Relaxed structures from a DFT study of Ti on Si's site at the 90° Shockley partial in Si (Fd-3m)

They can include metastable forms and reference structures, such as a clean host or a free molecule. Learned potentials proposed many of the starting structures, and made any amorphous part.

The defect in the dipole's cell (Si575Ti, charge -1, net moment 1 μB), relaxed in r2SCAN:
576
Lattice="18.8602 -18.9094 0.0129 21.0645 18.9094 -0.0214 0 0 15.3992" pbc="T T T"
Si 19.632 -16.149 0.011
Si 21.821 -15.346 0.015
Si 21.735 -12.988 0.012
Si 17.277 -12.211 0.01
Si 23.92 -12.156 0.012
Si 10.542 -9.88 0.01
Si 17.258 -9.845 0.01
Si 23.903 -9.814 0.011
Si 19.486 -9.054 0.011
Si 19.527 -6.694 0.014
Si 26.14 -6.69 0.007
Si 8.26 -5.883 0.007
Si 15.072 -5.903 0.006
Si 21.756 -5.898 0.013
Si 28.352 -5.93 0.027
Si 28.417 -3.589 0.048
Si 15.175 -3.536 0.007
Si 21.87 -3.542 0.017
Si 3.68 -2.753 0.014
Si 17.451 -2.762 0.011
Si 24.105 -2.743 0.013
Si 17.747 -0.413 0.019
Si 24.379 -0.393 0.012
Si 1.078 0.398 0.02
Si 19.986 0.394 0.008
Si 20.258 2.745 0.014
Si 26.966 2.722 0.019
Si 7.336 2.793 0.001
Si 13.742 2.891 0.019
Si 29.272 3.448 0.047
Si 22.505 3.545 0.018
Si 15.953 3.597 0.011
Si 29.331 5.837 0.029
Si 16.015 5.932 0.009
Si 22.614 5.904 0.01
Si 31.586 6.623 -0.009
Si 18.226 6.704 0.005
Si 24.856 6.685 0.016
Si 18.249 9.05 0.002
Si 24.889 9.051 0.005
Si 13.851 9.823 0.016
Si 20.456 9.847 -0.003
Si 27.125 9.835 0.012
Si 13.829 12.155 0.035
Si 20.423 12.202 -0.01
Si 27.102 12.209 -0.003
Si 22.631 12.997 -0.01
Si 22.537 15.356 -0.016
Si 30.627 -2.864 0.108
Si 3.344 -0.395 0.075
Si 7.628 0.43 0.07
Si 13.351 0.609 0.267
Si 31.019 -0.585 0.553
Si 11.136 0.616 1.258
Si 33.25 -0.589 1.608
Si 11.725 -3.428 1.806
Si 10.575 2.867 1.761
Si 16.301 -16.152 1.924
Si 18.506 -15.349 1.934
Si 18.413 -12.992 1.932
Si 25.021 -12.956 1.923
Si 13.883 -12.266 1.931
Si 20.622 -12.199 1.934
Si 13.888 -9.872 1.926
Si 20.597 -9.842 1.934
Si 27.188 -9.814 1.909
Si 16.13 -9.069 1.937
Si 29.407 -9.093 1.927
Si 9.429 -9.046 1.938
Si 22.806 -9.04 1.937
Si 29.408 -6.774 1.936
Si 16.171 -6.692 1.942
Si 22.841 -6.689 1.938
Si 9.437 -6.64 1.926
Si 18.419 -5.911 1.941
Si 25.056 -5.905 1.932
Si 11.69 -5.828 1.867
Si 25.151 -3.552 1.941
Si 4.835 -3.529 1.942
Si 18.529 -3.547 1.947
Si 33.734 -2.873 1.893
Si 20.781 -2.753 1.942
Si 14.063 -2.706 1.911
Si 21.024 -0.398 1.948
Si 23.276 0.402 1.927
Si 37.691 0.398 1.885
Si 16.968 2.745 1.939
Si 23.597 2.75 1.946
Si 4.07 2.764 1.93
Si 32.703 3.37 1.919
Si 19.192 3.54 1.941
Si 6.222 3.611 1.904
Si 12.71 3.728 1.923
Si 32.704 5.787 1.912
Si 19.297 5.895 1.931
Si 25.971 5.887 1.942
Si 12.732 6.036 1.93
Si 14.95 6.731 1.932
Si 21.519 6.697 1.934
Si 8.34 6.772 1.863
Si 28.259 9.038 1.94
Si 14.955 9.059 1.936
Si 21.555 9.057 1.925
Si 17.155 9.839 1.926
Si 23.778 9.851 1.926
Si 17.122 12.181 1.918
Si 23.756 12.215 1.918
Si 19.31 12.988 1.913
Si 25.979 13.015 1.921
Si 19.212 15.339 1.9
Si 21.396 16.145 1.905
Si 21.068 18.503 1.91
Si 31.602 -6.014 2.001
Si 27.366 -2.779 1.966
Si 7.06 -2.703 1.953
Si 14.533 -0.377 2.013
Si 27.568 -0.415 1.95
Si 4.474 0.417 1.996
Si 16.753 0.392 1.968
Si 30.35 2.628 2.011
Si 25.88 3.517 1.956
Si 28.234 6.643 1.965
Si 31.575 -3.69 2.053
Si 6.788 -0.337 2.105
Si 29.784 0.314 2.313
Si 11.238 -0.343 3.466
Si 34.232 0.327 3.634
Si 9.464 3.685 3.696
Si 26.09 -9.066 3.842
Si 12.775 -9.037 3.844
Si 12.795 -6.636 3.824
Si 34.809 -3.6 3.845
Si 10.665 -2.65 3.754
Si 36.55 -0.419 3.755
Si 1.088 0.404 3.834
Si 33.97 2.693 3.812
Si 13.683 2.78 3.83
Si 36.194 3.524 3.824
Si 9.447 6.01 3.765
Si 31.6 6.628 3.848
Si 18.241 9.028 3.844
Si 20.446 9.837 3.848
Si 20.416 12.194 3.837
Si 27.145 12.263 3.842
Si 16.019 12.961 3.842
Si 22.621 12.989 3.839
Si 22.521 15.346 3.83
Si 18.104 16.146 3.819
Si 19.634 -16.146 3.86
Si 21.822 -15.342 3.865
Si 15.055 -13.018 3.851
Si 21.728 -12.991 3.86
Si 17.279 -12.218 3.857
Si 23.921 -12.192 3.858
Si 10.545 -9.876 3.859
Si 17.261 -9.853 3.858
Si 23.89 -9.849 3.858
Si 19.487 -9.062 3.86
Si 19.527 -6.702 3.862
Si 26.098 -6.738 3.857
Si 28.313 -6.035 3.857
Si 15.059 -5.875 3.866
Si 21.751 -5.904 3.863
Si 8.325 -5.802 3.86
Si 28.332 -3.727 3.872
Si 15.135 -3.497 3.874
Si 21.859 -3.549 3.865
Si 8.314 -3.387 3.851
Si 3.655 -2.761 3.857
Si 24.086 -2.757 3.866
Si 17.43 -2.748 3.875
Si 3.324 -0.402 3.863
Si 17.718 -0.398 3.939
Si 24.29 -0.401 3.868
Si 13.436 0.422 3.907
Si 19.982 0.395 3.904
Si 26.507 0.371 3.852
Si 20.263 2.746 3.869
Si 26.972 2.703 3.898
Si 7.29 2.895 3.856
Si 15.903 3.54 3.858
Si 22.508 3.547 3.868
Si 29.346 5.819 3.91
Si 15.995 5.889 3.852
Si 22.621 5.91 3.859
Si 18.208 6.678 3.853
Si 24.864 6.699 3.86
Si 11.641 6.772 3.853
Si 11.64 9.091 3.858
Si 24.905 9.072 3.85
Si 13.86 9.808 3.867
Si 27.145 9.875 3.852
Si 13.846 12.131 3.889
Si 30.47 -2.873 3.996
Si 29.313 3.416 3.968
Si 7.703 0.605 4.12
Si 29.904 -0.625 4.522
Si 9.906 0.607 5.123
Si 27.71 -0.608 5.585
Si 10.441 2.852 5.628
Si 11.716 -3.436 5.74
Si 33.429 -0.432 5.683
Si 37.674 0.389 5.687
Si 8.353 6.751 5.716
Si 17.127 12.152 5.747
Si 19.219 15.344 5.744
Si 21.087 18.51 5.732
Si 16.286 -16.159 5.776
Si 18.495 -15.36 5.786
Si 18.406 -13 5.786
Si 25.018 -12.942 5.797
Si 13.934 -12.212 5.778
Si 20.615 -12.209 5.788
Si 20.587 -9.852 5.788
Si 13.914 -9.835 5.768
Si 27.195 -9.825 5.763
Si 16.15 -9.051 5.782
Si 22.796 -9.058 5.784
Si 29.401 -9.063 5.794
Si 9.429 -9.047 5.785
Si 16.186 -6.683 5.781
Si 22.824 -6.711 5.79
Si 29.402 -6.741 5.804
Si 9.436 -6.645 5.783
Si 31.611 -6.009 5.82
Si 18.432 -5.907 5.787
Si 25.035 -5.939 5.785
Si 11.685 -5.833 5.763
Si 25.102 -3.602 5.796
Si 4.819 -3.544 5.773
Si 18.543 -3.549 5.79
Si 27.313 -2.895 5.788
Si 20.794 -2.751 5.795
Si 33.708 -2.798 5.759
Si 7.03 -2.706 5.767
Si 14.026 -2.699 5.824
Si 21.07 -0.401 5.815
Si 4.315 0.41 5.813
Si 23.307 0.405 5.815
Si 16.951 2.742 5.792
Si 4.071 2.775 5.779
Si 23.596 2.756 5.797
Si 19.184 3.533 5.79
Si 25.869 3.533 5.8
Si 32.847 3.498 5.775
Si 6.229 3.632 5.799
Si 12.654 3.582 5.757
Si 12.699 5.927 5.764
Si 19.293 5.891 5.78
Si 25.966 5.901 5.788
Si 32.778 5.874 5.768
Si 14.919 6.673 5.774
Si 21.517 6.69 5.782
Si 28.221 6.679 5.798
Si 14.947 9.005 5.775
Si 21.554 9.05 5.772
Si 28.253 9.061 5.779
Si 17.147 9.808 5.763
Si 23.776 9.843 5.774
Si 23.75 12.206 5.763
Si 19.309 12.986 5.757
Si 25.971 13.003 5.764
Si 21.404 16.149 5.753
Si 31.583 -3.685 5.866
Si 6.524 -0.372 5.878
Si 16.596 0.4 5.865
Si 30.624 2.671 5.875
Si 14.271 -0.338 5.956
Si 31.253 0.359 6.136
Si 9.812 -0.373 7.31
Si 34.827 -3.652 7.646
Si 10.411 -2.681 7.596
Si 26.8 0.337 7.614
Si 34.5 0.367 7.599
Si 9.459 3.676 7.588
Si 9.437 5.999 7.644
Si 19.63 -16.149 7.713
Si 21.819 -15.347 7.717
Si 15.064 -13.001 7.71
Si 21.733 -12.989 7.713
Si 17.286 -12.205 7.714
Si 23.918 -12.159 7.714
Si 10.55 -9.865 7.713
Si 17.263 -9.839 7.713
Si 23.9 -9.817 7.712
Si 12.786 -9.053 7.696
Si 19.49 -9.051 7.715
Si 26.107 -9.034 7.69
Si 12.82 -6.668 7.675
Si 19.53 -6.69 7.718
Si 26.135 -6.694 7.709
Si 8.261 -5.882 7.707
Si 15.077 -5.897 7.709
Si 21.759 -5.897 7.719
Si 28.348 -5.931 7.729
Si 28.402 -3.589 7.743
Si 8.187 -3.508 7.696
Si 15.179 -3.531 7.711
Si 21.871 -3.537 7.725
Si 3.681 -2.752 7.712
Si 17.457 -2.759 7.718
Si 24.107 -2.743 7.722
Si 17.759 -0.41 7.733
Si 24.477 -0.4 7.678
Si 36.713 -0.419 7.652
Si 1.078 0.398 7.715
Si 20.006 0.392 7.731
Si 20.261 2.744 7.718
Si 27.024 2.704 7.683
Si 34.001 2.704 7.71
Si 7.333 2.792 7.7
Si 13.74 2.891 7.72
Si 22.507 3.542 7.721
Si 29.326 3.463 7.722
Si 36.213 3.541 7.697
Si 15.95 3.598 7.712
Si 29.353 5.85 7.703
Si 16.014 5.932 7.708
Si 22.614 5.902 7.711
Si 31.606 6.644 7.693
Si 11.641 6.742 7.685
Si 18.224 6.704 7.702
Si 24.856 6.685 7.713
Si 18.249 9.048 7.693
Si 11.641 9.066 7.693
Si 24.889 9.052 7.702
Si 13.863 9.782 7.695
Si 20.455 9.848 7.694
Si 27.123 9.84 7.706
Si 13.854 12.1 7.702
Si 20.424 12.203 7.684
Si 27.101 12.213 7.694
Si 16.033 12.922 7.664
Si 22.631 12.999 7.688
Si 22.539 15.357 7.68
Si 18.113 16.127 7.668
Si 30.621 -2.878 7.834
Si 3.345 -0.394 7.772
Si 7.626 0.429 7.768
Si 13.347 0.608 7.969
Si 31.112 -0.617 8.312
Si 11.132 0.615 8.957
Si 33.333 -0.656 9.353
Si 11.724 -3.426 9.507
Si 10.573 2.866 9.461
Si 16.307 -16.155 9.638
Si 18.51 -15.349 9.641
Si 18.415 -12.991 9.638
Si 25.02 -12.956 9.625
Si 13.89 -12.258 9.634
Si 20.625 -12.196 9.638
Si 13.894 -9.865 9.629
Si 20.602 -9.839 9.637
Si 27.186 -9.815 9.612
Si 16.134 -9.064 9.64
Si 29.4 -9.086 9.633
Si 9.43 -9.042 9.639
Si 22.811 -9.033 9.64
Si 29.405 -6.764 9.644
Si 16.176 -6.687 9.645
Si 22.852 -6.682 9.642
Si 9.437 -6.638 9.628
Si 18.426 -5.906 9.645
Si 25.069 -5.891 9.638
Si 11.69 -5.826 9.569
Si 4.833 -3.53 9.643
Si 25.171 -3.537 9.647
Si 33.763 -2.949 9.59
Si 14.063 -2.704 9.613
Si 23.392 0.389 9.633
Si 37.714 0.396 9.595
Si 23.623 2.744 9.633
Si 4.069 2.763 9.631
Si 16.966 2.75 9.642
Si 32.714 3.383 9.622
Si 19.191 3.543 9.641
Si 25.906 3.499 9.627
Si 6.221 3.611 9.605
Si 12.707 3.728 9.624
Si 32.715 5.798 9.618
Si 19.295 5.899 9.631
Si 25.982 5.876 9.625
Si 12.732 6.035 9.631
Si 14.949 6.729 9.633
Si 21.518 6.698 9.632
Si 28.239 6.65 9.642
Si 8.338 6.771 9.565
Si 28.26 9.043 9.627
Si 14.956 9.054 9.636
Si 21.554 9.058 9.624
Si 17.157 9.832 9.617
Si 23.778 9.851 9.624
Si 17.126 12.17 9.604
Si 23.754 12.215 9.618
Si 19.314 12.981 9.609
Si 25.978 13.014 9.621
Si 19.223 15.331 9.592
Si 21.403 16.143 9.603
Si 21.085 18.502 9.613
Si 31.63 -6.108 9.655
Si 31.616 -3.817 9.71
Si 18.54 -3.542 9.653
Si 27.389 -2.757 9.669
Si 7.058 -2.704 9.653
Si 20.797 -2.748 9.652
Si 14.531 -0.376 9.714
Si 21.098 -0.398 9.652
Si 27.678 -0.408 9.661
Si 4.473 0.416 9.696
Si 16.75 0.396 9.671
Si 30.367 2.672 9.69
Si 6.788 -0.337 9.804
Si 29.866 0.372 9.987
Si 11.234 -0.343 11.165
Si 34.312 0.306 11.38
Si 9.464 3.684 11.396
Si 12.772 -9.037 11.545
Si 26.106 -9.036 11.545
Si 12.795 -6.636 11.525
Si 34.841 -3.656 11.54
Si 10.662 -2.65 11.454
Si 36.593 -0.447 11.465
Si 1.096 0.406 11.54
Si 33.948 2.664 11.527
Si 13.682 2.78 11.53
Si 36.179 3.512 11.532
Si 9.447 6.009 11.465
Si 31.593 6.628 11.549
Si 24.871 6.69 11.548
Si 18.238 9.033 11.545
Si 24.907 9.065 11.544
Si 20.445 9.836 11.549
Si 27.147 9.866 11.55
Si 20.415 12.192 11.539
Si 27.145 12.257 11.542
Si 16.031 12.921 11.537
Si 22.62 12.987 11.54
Si 22.519 15.343 11.532
Si 18.121 16.118 11.518
Si 19.641 -16.144 11.564
Si 21.828 -15.336 11.568
Si 15.046 -13.028 11.556
Si 21.736 -12.983 11.562
Si 17.274 -12.222 11.561
Si 23.929 -12.179 11.559
Si 10.545 -9.877 11.561
Si 17.261 -9.855 11.56
Si 23.906 -9.83 11.56
Si 19.489 -9.059 11.561
Si 19.537 -6.698 11.564
Si 26.136 -6.698 11.56
Si 15.058 -5.874 11.566
Si 21.765 -5.893 11.567
Si 28.346 -5.947 11.567
Si 8.323 -5.803 11.561
Si 28.412 -3.613 11.582
Si 15.135 -3.497 11.574
Si 21.889 -3.537 11.572
Si 8.312 -3.388 11.551
Si 3.654 -2.763 11.559
Si 30.586 -2.849 11.563
Si 17.43 -2.747 11.574
Si 24.125 -2.736 11.578
Ti 31.594 -0.532 11.625
Si 3.329 -0.403 11.567
Si 17.73 -0.397 11.629
Si 24.427 -0.388 11.599
Si 13.431 0.423 11.605
Si 20.002 0.394 11.586
Si 26.701 0.378 11.633
Si 20.272 2.747 11.563
Si 26.984 2.728 11.585
Si 7.29 2.894 11.556
Si 15.9 3.547 11.561
Si 22.521 3.542 11.556
Si 29.286 3.47 11.635
Si 29.336 5.849 11.592
Si 15.992 5.898 11.559
Si 22.625 5.906 11.552
Si 18.207 6.683 11.554
Si 11.64 6.772 11.553
Si 11.639 9.092 11.558
Si 13.861 9.803 11.571
Si 13.847 12.12 11.591
Si 7.701 0.604 11.821
Si 9.905 0.607 12.824
Si 10.441 2.852 13.328
Si 11.714 -3.437 13.439
Si 33.758 -2.839 13.442
Si 33.391 -0.504 13.414
Si 37.685 0.387 13.396
Si 8.356 6.755 13.415
Si 21.094 18.509 13.437
Si 16.285 -16.163 13.476
Si 18.495 -15.358 13.486
Si 18.409 -12.997 13.486
Si 25.022 -12.939 13.496
Si 13.891 -12.257 13.477
Si 20.621 -12.199 13.487
Si 13.894 -9.866 13.467
Si 20.6 -9.839 13.487
Si 27.2 -9.819 13.461
Si 16.134 -9.069 13.48
Si 29.403 -9.051 13.49
Si 9.426 -9.05 13.485
Si 22.812 -9.033 13.483
Si 16.179 -6.696 13.479
Si 22.858 -6.678 13.489
Si 29.412 -6.726 13.499
Si 9.434 -6.648 13.483
Si 31.615 -5.986 13.521
Si 18.427 -5.914 13.484
Si 25.077 -5.88 13.485
Si 11.683 -5.835 13.462
Si 31.597 -3.659 13.51
Si 18.542 -3.553 13.485
Si 4.818 -3.548 13.475
Si 25.199 -3.526 13.499
Si 20.795 -2.752 13.489
Si 7.028 -2.707 13.468
Si 14.023 -2.699 13.521
Si 27.429 -2.74 13.512
Si 21.075 -0.401 13.499
Si 27.894 -0.413 13.54
Si 4.316 0.411 13.517
Si 23.314 0.406 13.494
Si 16.954 2.744 13.488
Si 4.075 2.776 13.48
Si 23.596 2.757 13.492
Si 32.726 3.383 13.474
Si 19.188 3.535 13.483
Si 25.865 3.538 13.496
Si 6.232 3.635 13.499
Si 12.655 3.582 13.457
Si 32.723 5.794 13.466
Si 12.7 5.927 13.463
Si 19.294 5.894 13.479
Si 25.963 5.903 13.487
Si 14.916 6.686 13.484
Si 21.521 6.688 13.478
Si 28.218 6.673 13.504
Si 14.939 9.024 13.494
Si 21.554 9.048 13.472
Si 28.251 9.055 13.483
Si 17.146 9.808 13.473
Si 23.779 9.838 13.471
Si 17.124 12.148 13.462
Si 23.75 12.202 13.463
Si 19.307 12.981 13.463
Si 25.971 12.997 13.465
Si 19.218 15.337 13.457
Si 21.403 16.146 13.458
Si 6.525 -0.373 13.581
Si 16.594 0.401 13.552
Si 30.428 2.594 13.552
Si 14.269 -0.338 13.65
Si 30.319 0.195 13.722
Si 9.813 -0.373 15.011
Si 10.411 -2.682 15.296
Si 36.683 -0.417 15.34
Si 34.459 0.364 15.273
Si 9.461 3.678 15.288
Si 9.439 6.002 15.341
Si 15.052 -13.012 15.404
Si 12.778 -9.064 15.393
Si 26.109 -9.03 15.386
Si 12.815 -6.676 15.372
Si 34.815 -3.649 15.372
Si 8.187 -3.509 15.395
Si 26.646 0.373 15.368
Si 33.968 2.69 15.387
Si 36.188 3.533 15.385
Si 11.644 6.744 15.381
Si 11.643 9.067 15.387
Si 16.026 12.928 15.381
Si 18.102 16.131 15.375
